Relaxed point defects in InGa3AsSb3 (P63mc)

Each is one defect in a periodic cell, named by the atoms that it adds and removes. Nearby atoms may have rearranged, and its site needn't be the most stable one. Unless it was free, the lattice is the bulk crystal's, which may come from another functional.

One As vacancy (As5Ga18In6Sb18, charge -3), loosely relaxed in r2SCAN+rVV10:
47
Lattice="8.5765 0 -7.1115 -4.2883 7.4275 -7.1115 4.2883 7.4275 7.1115" pbc="T T T"
Sb 4.316 9.885 -8.174
Sb 2.286 6.247 -8.056
Sb 6.639 6.093 -7.876
Ga 2.134 8.763 -7.162
Ga 4.394 4.878 -7.11
Ga 6.501 8.664 -7.132
In 0.062 4.963 -6.989
In 4.32 12.377 -6.918
In 8.805 4.985 -6.021
Sb 6.439 1.171 -4.546
Sb 4.352 5.042 -4.452
Sb 6.287 8.418 -4.482
Sb 2.12 8.639 -4.486
Sb 8.55 12.441 -4.5
Sb -2.429 8.656 -4.41
As -0.007 4.962 -4.346
As 4.269 12.369 -4.284
Ga 10.428 6.143 -3.895
Ga 8.29 3.07 -3.823
Ga 6.971 5.687 -3.674
Ga 2.088 6.119 -3.598
Ga 4.285 9.933 -3.626
Ga 2.183 13.573 -3.598
Ga 6.331 13.583 -3.598
Ga -0.009 2.606 -3.509
Ga -2.055 6.151 -3.518
In 8.425 9.859 -3.47
In 4.245 2.463 -3.433
In -0.14 9.878 -3.426
Sb 10.731 6.202 -1.126
Sb 6.434 6.207 -0.997
Sb 4.326 9.837 -0.96
Sb 2.093 6.136 -0.907
Sb 2.104 13.669 -0.933
As 4.289 2.483 -0.76
Sb 0.032 2.643 -0.818
As 0.011 9.888 -0.759
As 8.601 9.911 -0.8
Ga 4.33 4.917 -0.054
Ga 2.129 8.666 -0.056
Ga 10.715 8.691 -0.114
Ga -0.016 12.306 -0.093
Ga 2.196 1.307 0.031
Ga 6.553 8.682 -0.043
Sb 4.232 5.028 2.621
Sb 6.313 8.636 2.62
Sb 2.186 8.721 2.628

One As vacancy (As5Ga18In6Sb18, charge -1), loosely relaxed in r2SCAN+rVV10:
47
Lattice="8.5765 0 -7.1115 -4.2883 7.4275 -7.1115 4.2883 7.4275 7.1115" pbc="T T T"
Sb 4.281 9.858 -8.237
Sb 2.258 6.22 -8.113
Sb 6.745 6.053 -7.822
Ga 6.452 1.359 -7.27
Ga 6.481 8.657 -7.265
Ga 4.381 4.907 -7.161
Ga 2.108 8.705 -7.176
In 0.025 4.938 -7.015
In 4.274 12.388 -7.049
In 8.572 4.966 -5.049
Sb 6.439 1.145 -4.609
Sb 6.286 8.717 -4.6
Sb 4.203 5.026 -4.48
Sb -2.159 8.489 -4.493
Sb 2.169 8.591 -4.485
Sb 8.609 12.448 -4.501
As -0.013 4.905 -4.37
As 4.271 12.39 -4.396
Ga 8.6 2.501 -3.855
Ga 6.498 6.213 -3.789
Ga 6.364 13.548 -3.651
Ga 4.233 10.011 -3.633
Ga 2.256 13.621 -3.638
Ga 0.062 2.579 -3.476
Ga 1.972 6.101 -3.461
In 4.331 2.473 -3.408
Ga -2.013 6.053 -3.44
In -0.031 9.923 -3.433
In 8.519 9.884 -3.444
Sb 6.346 6.225 -1.096
Sb 10.794 6.257 -1.067
Sb 4.248 9.799 -0.99
Sb 2.101 13.674 -0.991
As 4.296 2.462 -0.763
Sb 0.075 2.823 -0.794
As 0 9.909 -0.784
As 8.574 9.927 -0.797
Sb 1.783 5.969 -0.703
Ga 2.16 1.316 -0.062
Ga 4.208 4.888 -0.126
Ga 2.038 8.595 -0.062
Ga 6.503 8.686 -0.09
Ga 0.019 12.304 -0.076
Sb 4.356 5.02 2.527
Sb 2.236 8.715 2.607
Sb 6.382 8.665 2.579
Ga 2.183 6.22 3.375

One As vacancy (As5Ga18In6Sb18, charge -2, atomic moments summing to 0.6 μB), loosely relaxed in r2SCAN+rVV10:
47
Lattice="8.5765 0 -7.1115 -4.2883 7.4275 -7.1115 4.2883 7.4275 7.1115" pbc="T T T"
Sb 4.29 9.847 -8.225
Sb 2.254 6.225 -8.125
Sb 6.766 6.023 -7.845
Ga 6.485 1.356 -7.275
Ga 6.5 8.633 -7.277
Ga 4.392 4.918 -7.181
Ga 2.114 8.713 -7.186
In 0.036 4.957 -6.992
In 8.553 4.98 -4.666
Sb 6.423 1.107 -4.611
Sb 6.289 8.714 -4.608
Sb 4.149 5.013 -4.498
Sb -2.161 8.494 -4.508
Sb 2.167 8.594 -4.496
Sb 8.601 12.424 -4.507
As -0.027 4.928 -4.356
As 4.275 12.376 -4.424
Ga 8.565 2.443 -3.841
Ga 6.384 6.216 -3.769
Ga 6.349 13.513 -3.665
Ga 2.26 13.6 -3.654
Ga 4.234 10.011 -3.645
Ga 0.048 2.589 -3.481
Ga 1.961 6.116 -3.465
In 4.321 2.459 -3.416
Ga -2.047 6.064 -3.443
In -0.035 9.923 -3.438
In 8.538 9.85 -3.448
Sb 6.342 6.232 -1.08
Sb 10.824 6.263 -1.084
Sb 4.269 9.829 -0.996
Sb 2.115 13.677 -0.996
As 4.297 2.476 -0.765
Sb 0.062 2.86 -0.81
As 0.015 9.908 -0.785
As 8.594 9.921 -0.798
Sb 1.785 5.985 -0.745
Ga 2.15 1.334 -0.081
Ga 4.201 4.916 -0.137
Ga 2.071 8.597 -0.084
Ga 6.515 8.701 -0.089
Ga 0.028 12.313 -0.084
In 8.59 4.976 0.023
Sb 4.384 5.019 2.523
Sb 2.267 8.728 2.596
Sb 6.375 8.659 2.583
Ga 2.192 6.214 3.337

One As vacancy (As5Ga18In6Sb18, charge -4, atomic moments summing to 0.6 μB), relaxed in r2SCAN+rVV10:
47
Lattice="8.5765 0 -7.1115 -4.2883 7.4275 -7.1115 4.2883 7.4275 7.1115" pbc="T T T"
Sb 2.28 6.249 -8.054
Sb 6.579 6.153 -8.056
Sb 4.356 9.874 -8.1
Ga 6.45 1.282 -7.163
Ga 8.548 12.297 -7.155
Ga 4.415 4.896 -7.136
Ga 6.504 8.653 -7.082
Ga 2.153 8.76 -7.14
In 0.05 4.956 -7.01
In 4.308 12.371 -6.852
In 8.632 4.949 -6.286
Sb 6.55 1.266 -4.489
Sb 4.459 5.09 -4.472
Sb 2.138 8.631 -4.474
Sb -2.415 8.734 -4.478
Sb 8.523 12.424 -4.487
As -0.03 4.965 -4.371
Sb 6.342 8.41 -4.427
As 4.234 12.381 -4.222
Ga 8.444 3.238 -3.745
Ga 7.201 5.69 -3.722
Ga 10.123 5.927 -3.741
Ga -0.069 2.564 -3.602
Ga 2.117 6.093 -3.623
Ga -2.106 6.222 -3.625
Ga 4.317 9.924 -3.603
Ga 2.108 13.566 -3.586
Ga 6.322 13.636 -3.604
In 4.288 2.505 -3.452
In 8.5 9.847 -3.444
In -0.111 9.887 -3.427
Sb 6.444 6.184 -1.007
Sb 10.738 6.215 -1.004
Sb 0.02 2.604 -0.938
Sb 2.099 6.12 -0.944
Sb 4.317 9.803 -0.932
Sb 2.082 13.674 -0.919
As 4.316 2.496 -0.774
As -0.002 9.884 -0.757
As 8.615 9.907 -0.77
Ga 2.2 1.345 -0.023
Ga 4.322 4.919 -0.012
Ga 2.09 8.637 -0.038
Ga 6.568 8.646 -0.03
Sb 2.155 8.543 2.634
Sb 6.34 8.65 2.624
Sb 4.112 5.052 2.661

One Sb vacancy (As6Ga18In6Sb17, charge +3), relaxed in r2SCAN+rVV10:
47
Lattice="8.5765 0 -7.1115 -4.2883 7.4275 -7.1115 4.2883 7.4275 7.1115" pbc="T T T"
Sb 6.491 6.269 -8.055
Sb 4.26 9.823 -8.061
Sb 2.203 6.215 -8.039
Ga 4.369 4.979 -7.161
Ga 6.423 1.335 -7.071
Ga -2.083 8.65 -7.139
Ga 2.085 8.673 -7.098
Ga 6.559 8.748 -7.14
Ga 8.551 12.338 -7.139
In 0.019 4.932 -6.94
In 4.554 12.251 -6.838
Sb 6.463 1.186 -4.456
Sb 4.202 4.95 -4.491
Sb -2.225 8.613 -4.503
Sb 2.146 8.629 -4.47
Sb 6.383 8.691 -4.477
Sb 8.543 12.435 -4.493
As -0.051 4.943 -4.311
As 8.588 4.918 -4.293
As 4.261 12.376 -4.266
Ga 6.471 6.122 -4.087
Ga 8.554 2.507 -3.599
Ga -0.045 2.564 -3.576
Ga -2.125 6.142 -3.598
Ga 2.01 6.137 -3.626
Ga 10.615 6.175 -3.605
Ga 4.234 9.953 -3.612
Ga 2.167 13.549 -3.617
Ga 6.352 13.561 -3.563
In 4.269 2.425 -3.379
In 8.589 9.915 -3.379
In -0.057 9.845 -3.346
Sb 2.31 6.286 -0.992
Sb 10.744 6.331 -0.971
Sb 4.304 9.804 -0.975
Sb 2.087 13.613 -0.964
Sb 0.029 2.418 -0.938
As 4.292 2.382 -0.766
As 8.715 10.019 -0.762
As 0.017 9.946 -0.732
Ga 2.08 8.746 0.016
Ga 3.935 4.602 0.126
Ga 6.595 9.206 0.114
In 0.117 4.952 0.16
Sb 2.182 8.643 2.631
Sb 6.343 8.63 2.645
Sb 4.236 4.958 2.677

One Sb vacancy (As6Ga18In6Sb17, charge -3), loosely relaxed in r2SCAN+rVV10:
47
Lattice="8.5765 0 -7.1115 -4.2883 7.4275 -7.1115 4.2883 7.4275 7.1115" pbc="T T T"
Ga 4.29 9.94 -10.594
Sb 2.239 6.228 -8.031
Sb 6.438 6.27 -8.044
Sb 4.295 10.282 -7.944
Ga 2.244 8.753 -7.171
Ga 6.444 8.819 -7.159
Ga 8.346 12.33 -7.157
Ga 4.37 4.907 -7.113
Ga -2.038 8.677 -7.115
In 0.024 4.944 -6.903
Sb 6.5 1.174 -4.466
Sb -2.193 8.611 -4.461
Sb 2.236 8.609 -4.475
Sb 6.362 8.561 -4.482
As 4.253 12.335 -4.508
Sb 8.541 12.409 -4.488
As 8.633 4.867 -4.442
Sb 4.38 4.981 -4.448
As 0.031 4.921 -4.25
Ga 0.023 2.485 -3.578
Ga -2.088 6.115 -3.588
Ga 2.155 6.12 -3.55
Ga 6.262 13.5 -3.597
Ga 6.649 6.061 -3.473
Ga 10.613 6.092 -3.498
Ga 4.309 10.028 -3.535
Ga 2.282 13.508 -3.525
In 0.026 9.859 -3.365
In 8.542 9.863 -3.376
In 4.299 2.436 -3.333
Sb 0.023 2.375 -0.933
Sb 2.491 6.176 -0.908
Sb 4.444 9.792 -0.868
Sb 2.034 13.599 -0.871
In 6.991 5.966 -0.849
Sb 10.264 6.133 -0.846
As 4.345 2.414 -0.687
As 0.036 9.905 -0.723
As 8.638 9.965 -0.721
Ga 6.719 8.492 -0.029
Ga 10.661 8.648 -0.047
Ga 2.161 8.701 -0.021
Ga 4.718 4.8 0.063
In 0.152 4.973 0.055
Sb 2.19 8.596 2.644
Sb 6.416 8.597 2.647
Sb 4.299 4.996 2.714

One Sb vacancy (As6Ga18In6Sb17, charge +1), loosely relaxed in r2SCAN+rVV10:
47
Lattice="8.5765 0 -7.1115 -4.2883 7.4275 -7.1115 4.2883 7.4275 7.1115" pbc="T T T"
Ga 4.267 9.908 -10.615
Sb 2.173 6.184 -8.079
Sb 6.482 6.272 -8.049
Sb 4.297 10.017 -7.975
Ga 4.348 4.931 -7.189
Ga 2.18 8.662 -7.174
Ga 6.539 8.783 -7.152
Ga -2.011 8.751 -7.091
Ga 8.389 12.328 -7.119
In -0.041 4.959 -6.906
Sb 6.488 1.173 -4.467
Sb 4.229 4.932 -4.507
Sb -2.206 8.631 -4.462
Sb 2.182 8.595 -4.5
Sb 6.375 8.665 -4.468
As 4.204 12.382 -4.461
Sb 8.535 12.428 -4.476
As 0 4.94 -4.266
As 8.617 4.884 -4.324
Ga 6.507 6.089 -4.047
Ga -0.016 2.529 -3.586
Ga -2.101 6.137 -3.594
Ga 4.229 10.01 -3.646
Ga 6.28 13.525 -3.629
Ga 2.081 6.142 -3.53
Ga 10.636 6.154 -3.539
Ga 2.207 13.485 -3.488
In 0.002 9.862 -3.365
In 8.597 9.891 -3.396
In 4.31 2.415 -3.336
Sb 4.325 9.833 -0.982
Sb 0.032 2.366 -0.938
Sb 2.476 6.15 -0.898
Sb 10.411 6.163 -0.889
Sb 1.992 13.683 -0.861
As 8.74 9.957 -0.766
As 4.39 2.485 -0.713
As 0.055 9.928 -0.731
Ga 4.724 4.865 0.03
In 7.658 5.229 -0.023
Ga 10.714 8.622 0.002
Ga 2.124 8.658 -0.033
In 0.132 4.931 0.125
Ga 6.616 9.088 0.106
Sb 2.198 8.617 2.617
Sb 4.288 4.985 2.673
Sb 6.388 8.586 2.669

One Sb vacancy (As6Ga18In6Sb17, charge -1), loosely relaxed in r2SCAN+rVV10:
47
Lattice="8.5765 0 -7.1115 -4.2883 7.4275 -7.1115 4.2883 7.4275 7.1115" pbc="T T T"
Ga 4.308 9.96 -10.598
Sb 6.409 6.313 -8.06
Sb 2.216 6.255 -8.023
Sb 4.238 10.302 -7.938
Ga 4.344 4.896 -7.126
Ga -2.064 8.686 -7.094
Ga 2.169 8.769 -7.134
Ga 6.451 8.841 -7.108
Ga 8.381 12.31 -7.121
In 0.026 4.899 -6.901
As 8.651 4.871 -4.452
Sb 4.382 4.981 -4.463
Sb -2.187 8.62 -4.455
Sb 2.25 8.613 -4.466
As 4.261 12.38 -4.513
Sb 8.541 12.418 -4.468
Sb 6.517 1.178 -4.448
Sb 6.379 8.544 -4.423
As 0.027 4.919 -4.256
Ga 0.008 2.5 -3.591
Ga -2.08 6.123 -3.598
Ga 2.153 6.11 -3.585
Ga 10.646 6.106 -3.602
Ga 4.326 10.037 -3.565
Ga 6.272 13.517 -3.579
Ga 2.312 13.531 -3.488
In 4.316 2.443 -3.353
Ga 6.651 5.995 -3.448
In 0.037 9.859 -3.38
In 8.563 9.87 -3.372
Sb 0.004 2.346 -0.952
Sb 2.409 6.188 -0.938
Sb 10.401 6.15 -0.936
Sb 4.457 9.748 -0.893
In 7.173 5.833 -0.784
Sb 2.041 13.608 -0.847
As 4.333 2.469 -0.71
As 0.034 9.915 -0.731
As 8.629 9.926 -0.724
Ga 4.536 4.837 0.033
In 0.077 4.934 0.044
Ga 6.714 8.434 0.041
Ga 10.632 8.642 0
Ga 2.142 8.708 -0.04
Sb 2.195 8.614 2.62
Sb 4.356 5.009 2.692
Sb 6.411 8.604 2.684

One Sb vacancy (As6Ga18In6Sb17, charge -2, atomic moments summing to 0.6 μB), relaxed in r2SCAN+rVV10:
47
Lattice="8.5765 0 -7.1115 -4.2883 7.4275 -7.1115 4.2883 7.4275 7.1115" pbc="T T T"
Ga 4.3 9.949 -10.592
Sb 6.422 6.293 -8.051
Sb 2.229 6.247 -8.023
Sb 4.273 10.31 -7.939
Ga 2.208 8.769 -7.15
Ga 4.358 4.903 -7.12
Ga -2.053 8.68 -7.1
Ga 6.449 8.834 -7.137
Ga 8.371 12.321 -7.14
In 0.026 4.924 -6.897
Sb 6.509 1.173 -4.452
As 8.642 4.867 -4.451
Sb 4.381 4.977 -4.457
Sb -2.189 8.613 -4.454
Sb 2.246 8.612 -4.468
Sb 6.373 8.554 -4.456
As 4.263 12.36 -4.515
Sb 8.541 12.411 -4.478
As 0.029 4.919 -4.249
Ga 0.017 2.491 -3.586
Ga -2.085 6.116 -3.592
Ga 2.155 6.115 -3.568
Ga 4.321 10.035 -3.554
Ga 6.268 13.506 -3.582
Ga 6.652 6.028 -3.481
Ga 10.628 6.094 -3.548
Ga 2.296 13.513 -3.511
In 0.033 9.857 -3.368
In 8.555 9.865 -3.372
In 4.306 2.437 -3.337
Sb 0.011 2.357 -0.944
Sb 10.328 6.119 -0.889
Sb 2.449 6.179 -0.924
Sb 4.452 9.776 -0.883
Sb 2.042 13.604 -0.86
In 7.023 5.925 -0.835
As 4.334 2.439 -0.693
As 0.04 9.911 -0.723
As 8.643 9.947 -0.721
Ga 4.625 4.818 0.045
In 0.116 4.953 0.044
Ga 6.721 8.481 0.006
Ga 10.649 8.632 -0.019
Ga 2.156 8.701 -0.031
Sb 2.194 8.601 2.634
Sb 4.324 4.997 2.705
Sb 6.416 8.597 2.665

One Ga vacancy (As6Ga17In6Sb18, charge -3), relaxed in r2SCAN+rVV10:
47
Lattice="8.5765 0 -7.1115 -4.2883 7.4275 -7.1115 4.2883 7.4275 7.1115" pbc="T T T"
Sb 2.247 6.246 -8.052
Sb 4.331 9.891 -8.059
Sb 6.417 6.233 -8.006
Ga 2.119 8.748 -7.143
In 0.057 4.94 -6.955
Ga 4.313 4.869 -7.032
Ga 6.513 8.752 -7.026
In 8.649 4.98 -6.829
Sb 6.454 1.253 -4.483
Sb -2.221 8.59 -4.49
Sb 2.185 8.613 -4.477
Sb 8.519 12.398 -4.466
Sb 4.472 5.206 -4.41
Sb 6.282 8.321 -4.42
As -0.057 4.921 -4.312
As 4.243 12.373 -4.288
As 8.397 5.013 -4.221
Ga 2.097 6.039 -3.663
Ga 8.585 2.618 -3.626
Ga 10.555 6.04 -3.628
Ga 4.365 9.936 -3.642
Ga 2.169 13.577 -3.573
Ga 6.311 13.602 -3.6
Ga -2.131 6.11 -3.546
In 4.245 2.627 -3.439
In 8.398 9.799 -3.427
In -0.024 9.881 -3.386
Sb 6.449 6.23 -1.24
Sb 2.226 6.215 -0.974
Sb 4.353 9.824 -0.952
Sb 0.023 2.463 -0.933
Sb 10.763 6.212 -0.947
Sb 2.125 13.668 -0.914
As 4.329 2.542 -0.769
As 8.574 9.908 -0.764
As 0.027 9.922 -0.738
Ga 4.442 4.987 -0.06
Ga 2.266 1.325 -0.038
Ga 6.559 8.578 -0.031
Ga 2.129 8.703 -0.032
Ga 10.675 8.715 -0.043
Ga 0.015 12.329 -0.017
In 8.491 5.029 0.176
Sb 4.263 5 2.617
Sb 2.135 8.596 2.64
Sb 6.384 8.644 2.63
Ga 4.247 9.941 3.511

One Ga vacancy (As6Ga17In6Sb18, charge -2, atomic moments summing to 0.5 μB), loosely relaxed in r2SCAN+rVV10:
47
Lattice="8.5765 0 -7.1115 -4.2883 7.4275 -7.1115 4.2883 7.4275 7.1115" pbc="T T T"
Sb 2.224 6.249 -8.052
Sb 6.434 6.214 -8.061
Sb 4.32 9.886 -8.057
Ga 4.322 4.887 -7.1
Ga 2.111 8.745 -7.145
Ga 6.491 8.714 -7.075
In 0.048 4.934 -6.961
In 4.205 12.443 -6.925
In 8.631 4.955 -6.838
Sb 6.472 1.229 -4.494
Sb 4.438 5.244 -4.468
Sb 6.247 8.306 -4.457
Sb -2.205 8.595 -4.502
Sb 2.169 8.659 -4.479
Sb 8.519 12.356 -4.475
As -0.013 4.926 -4.327
As 4.253 12.382 -4.282
As 8.412 4.999 -4.23
Ga -0.023 2.54 -3.58
Ga 8.598 2.603 -3.625
Ga -2.106 6.099 -3.587
Ga 2.087 6.129 -3.617
Ga 10.572 6.059 -3.62
Ga 4.347 9.95 -3.625
Ga 6.335 13.593 -3.597
Ga 2.192 13.607 -3.544
In 4.315 2.639 -3.42
In 8.431 9.766 -3.4
In -0.032 9.905 -3.373
Sb 6.434 6.22 -1.202
Sb 0.019 2.448 -0.932
Sb 2.211 6.212 -0.944
Sb 10.759 6.204 -0.946
Sb 4.33 9.826 -0.94
Sb 2.117 13.658 -0.896
As 4.324 2.534 -0.765
As 0.01 9.912 -0.729
As 8.569 9.896 -0.744
Ga 2.255 1.312 -0.042
Ga 4.413 4.966 -0.037
Ga 6.532 8.581 -0.017
Ga 2.11 8.702 -0.032
Ga 10.674 8.696 -0.047
Ga 0 12.314 -0.017
Sb 4.28 5.027 2.631
Sb 2.16 8.606 2.633
Sb 6.401 8.681 2.639

One In vacancy (As6Ga18In5Sb18, charge -3), loosely relaxed in r2SCAN+rVV10:
47
Lattice="8.5765 0 -7.1115 -4.2883 7.4275 -7.1115 4.2883 7.4275 7.1115" pbc="T T T"
Sb 2.279 6.256 -8.058
Sb 6.809 6.014 -7.951
Sb 4.327 9.847 -8.024
Ga 6.532 1.394 -7.199
Ga 4.477 4.96 -7.175
Ga 6.555 8.567 -7.208
Ga 2.086 8.74 -7.134
In 0.046 4.985 -6.979
In 4.341 12.417 -6.937
Sb 6.482 1.215 -4.508
As 8.538 4.916 -4.547
Sb 4.271 5.016 -4.483
Sb -2.248 8.612 -4.493
Sb 2.164 8.599 -4.47
Sb 6.368 8.584 -4.523
Sb 8.565 12.422 -4.475
As -0.039 4.935 -4.358
As 4.259 12.37 -4.29
Ga 8.555 2.629 -3.574
Ga 6.553 6.068 -3.582
Ga 10.53 6.073 -3.617
Ga 4.282 9.937 -3.599
Ga 2.151 13.563 -3.589
Ga 6.344 13.58 -3.596
Ga -0.042 2.541 -3.475
Ga -2.099 6.143 -3.484
Ga 2.032 6.099 -3.482
In 4.271 2.459 -3.39
In -0.046 9.885 -3.392
In 8.55 9.861 -3.39
Sb 10.825 6.274 -0.956
Sb 6.376 6.219 -0.921
Sb 4.281 9.838 -0.941
Sb 2.096 13.703 -0.928
Sb 0.024 2.911 -0.826
Sb 1.786 5.989 -0.822
As 4.278 2.508 -0.736
As 0.025 9.895 -0.742
As 8.624 9.938 -0.737
Ga 2.108 1.401 -0.07
Ga 4.162 4.957 -0.1
Ga 2.086 8.556 -0.086
Ga 6.539 8.73 -0.042
Ga 0.026 12.301 -0.031
Sb 4.242 4.995 2.594
Sb 2.191 8.606 2.621
Sb 6.344 8.637 2.625

One In vacancy (As6Ga18In5Sb18, charge -2, atomic moments summing to 0.5 μB), loosely relaxed in r2SCAN+rVV10:
47
Lattice="8.5765 0 -7.1115 -4.2883 7.4275 -7.1115 4.2883 7.4275 7.1115" pbc="T T T"
Sb 2.297 6.225 -8.063
Sb 6.834 6.059 -7.963
Sb 4.319 9.854 -8.026
Ga 6.518 1.418 -7.176
Ga 4.485 4.935 -7.153
Ga 6.541 8.596 -7.198
Ga 2.089 8.717 -7.136
In 0.03 4.949 -7.012
In 4.307 12.418 -6.923
Sb 6.497 1.22 -4.501
As 8.553 4.932 -4.548
Sb 4.284 5.023 -4.471
Sb -2.241 8.621 -4.499
Sb 2.161 8.609 -4.473
Sb 6.374 8.59 -4.516
Sb 8.578 12.429 -4.471
As -0.048 4.927 -4.391
As 4.266 12.368 -4.281
Ga 8.571 2.642 -3.575
Ga 6.571 6.08 -3.575
Ga 10.544 6.082 -3.59
Ga 4.285 9.935 -3.6
Ga 2.164 13.57 -3.596
Ga 6.359 13.581 -3.599
Ga -0.017 2.555 -3.487
Ga 2.011 6.098 -3.544
Ga -2.083 6.158 -3.497
In 4.281 2.458 -3.4
In -0.045 9.887 -3.388
In 8.554 9.871 -3.391
Sb 1.775 5.985 -0.876
Sb 6.333 6.209 -0.918
Sb 10.806 6.3 -0.933
Sb 4.253 9.79 -0.948
Sb 2.091 13.698 -0.942
Sb 0.074 2.916 -0.84
As 4.287 2.479 -0.749
As 0.007 9.914 -0.74
As 8.622 9.936 -0.743
Ga 2.123 1.378 -0.069
Ga 4.135 4.892 -0.06
Ga 2.024 8.565 -0.038
Ga 6.519 8.717 -0.034
Ga 0.02 12.314 -0.022
Sb 4.242 4.997 2.611
Sb 2.197 8.606 2.644
Sb 6.352 8.64 2.62

One interstitial As atom (As7Ga18In6Sb18, charge +1), loosely relaxed in r2SCAN+rVV10:
49
Lattice="8.5765 0 -7.1115 -4.2883 7.4275 -7.1115 4.2883 7.4275 7.1115" pbc="T T T"
Sb 6.392 6.185 -8.061
Sb 2.202 6.254 -8.029
Sb 4.477 9.901 -8.018
As 7.996 0.407 -7.051
Ga 4.274 4.955 -7.098
Ga 6.62 8.649 -7.124
Ga 2.311 8.726 -7.105
Ga -1.755 8.753 -7.139
In 0.043 4.944 -6.92
In 8.53 4.853 -6.918
In 4.343 12.445 -6.853
Ga 5.95 1.539 -6.649
Sb 8.525 12.43 -4.556
Sb 4.267 5.009 -4.453
Sb -2.29 8.606 -4.534
Sb 2.165 8.619 -4.464
Sb 6.349 8.613 -4.49
As -0.024 4.947 -4.297
As 8.531 4.907 -4.298
As 4.253 12.346 -4.243
Sb 6.241 1.272 -4.095
Ga -2.132 6.116 -3.614
Ga 2.054 6.134 -3.56
Ga 6.48 6.139 -3.576
Ga 4.247 9.932 -3.557
Ga 6.323 13.531 -3.562
Ga 8.514 2.525 -3.549
Ga 2.203 13.582 -3.526
In -0.087 9.855 -3.422
In 8.52 9.922 -3.414
In 4.071 2.592 -3.131
Sb 0.411 2.456 -1.169
Sb 10.911 5.965 -1.095
Sb 2.214 6.09 -0.908
Sb 6.463 6.265 -0.931
Sb 4.312 9.828 -0.91
Sb 2.14 13.654 -0.891
As 0.127 9.709 -0.797
As 8.488 10.039 -0.776
As 4.551 2.57 -0.585
Ga 0.129 12.056 -0.101
Ga 4.404 4.953 0.043
Ga 2.165 8.565 -0.046
Ga 6.534 8.731 -0.028
Sb 2.122 8.628 2.607
Sb 6.408 8.616 2.606
Sb 4.32 5.003 2.66
Ga 4.261 9.938 3.336
Ga 2.058 6.122 3.391

One interstitial As atom (As7Ga18In6Sb18, charge +3), loosely relaxed in r2SCAN+rVV10:
49
Lattice="8.5765 0 -7.1115 -4.2883 7.4275 -7.1115 4.2883 7.4275 7.1115" pbc="T T T"
As 4.271 7.407 -10.023
Sb 2.292 6.249 -8.166
Sb 6.371 6.286 -8.103
Sb 4.319 9.825 -8.124
Ga 6.605 8.79 -7.179
Ga 4.333 4.838 -7.146
Ga 2.07 8.728 -7.146
In 0.036 4.937 -7.035
In 8.63 4.998 -7
In 4.247 12.403 -6.999
Sb 4.306 4.966 -4.508
Sb 2.126 8.548 -4.52
Sb 6.387 8.745 -4.539
Sb 6.495 1.117 -4.438
As 0.164 4.799 -4.409
As 8.491 5.192 -4.383
Sb -2.262 8.627 -4.448
As 3.984 12.203 -4.392
Sb 8.504 12.453 -4.439
Ga 6 13.329 -3.669
Ga 8.54 2.877 -3.649
Ga -1.815 5.983 -3.635
Ga 2.104 6.093 -3.608
Ga 10.61 6.195 -3.594
Ga 6.402 6.273 -3.625
Ga 4.206 9.855 -3.606
In 4.289 2.463 -3.291
In 0.011 9.913 -3.334
In 8.609 9.863 -3.289
Sb 0.031 2.454 -0.957
Sb 2.209 6.283 -0.982
Sb 6.368 6.252 -0.985
Sb 4.37 9.831 -0.974
Sb 2.139 13.691 -0.951
Sb 10.78 6.178 -0.943
As 4.287 2.52 -0.678
As 8.663 9.869 -0.676
As 0.105 9.985 -0.714
Ga 10.764 8.65 -0.051
Ga 2.206 1.302 -0.041
Ga 4.284 4.941 -0.044
Ga 2.158 8.744 -0.034
Ga 6.571 8.704 -0.034
Ga 0.06 12.386 -0.03
Sb 4.161 4.988 2.595
Sb 6.464 8.578 2.599
Sb 2.206 8.663 2.607
Ga 6.334 6.125 3.516
Ga 4.359 9.868 3.502

One interstitial As atom (As7Ga18In6Sb18, charge -1), loosely relaxed in r2SCAN+rVV10:
49
Lattice="8.5765 0 -7.1115 -4.2883 7.4275 -7.1115 4.2883 7.4275 7.1115" pbc="T T T"
Ga 6.369 6.117 -10.684
Ga 4.209 9.699 -10.616
Sb 2.234 6.228 -8.051
Sb 6.39 6.229 -8.047
Sb 4.351 9.843 -8.003
Ga 6.465 1.323 -7.081
Ga 4.322 4.86 -7.126
Ga 2.119 8.73 -7.141
Ga 6.542 8.687 -7.063
In 4.419 12.408 -6.987
In 0.064 4.989 -6.901
As 7.477 4.114 -4.64
As 8.777 6.327 -4.562
Sb 6.399 0.968 -4.454
Sb 4.058 4.955 -4.501
Sb -2.231 8.56 -4.512
Sb 2.142 8.662 -4.488
Sb 6.269 8.579 -4.434
Sb 8.509 12.296 -4.44
As -0.086 5.026 -4.276
As 4.212 12.311 -4.347
Ga 1.961 6.193 -3.632
Ga 4.234 9.987 -3.601
Ga 6.278 13.378 -3.567
Ga 2.184 13.542 -3.596
Ga 0.098 2.685 -3.516
Ga 6.317 6.006 -3.536
In 4.27 2.4 -3.415
In 8.578 9.701 -3.389
In -0.08 9.829 -3.319
Sb 2.342 6.312 -1.023
Sb 4.356 9.905 -0.953
Sb 0.086 2.534 -0.872
Sb 6.473 6.208 -0.923
Sb 10.911 6.275 -0.922
Sb 2.145 13.648 -0.93
As 4.333 2.493 -0.774
As 0.048 9.891 -0.683
As 8.651 9.891 -0.74
Ga 4.361 4.889 -0.05
Ga 2.266 1.293 -0.049
Ga 2.195 8.748 0.002
Ga 6.559 8.719 -0.041
Ga 0.07 12.3 0.027
In 0.131 5.158 0.14
Sb 4.335 4.915 2.607
Sb 6.339 8.605 2.61
Sb 2.391 8.765 2.648
Ga 2.374 6.286 3.558
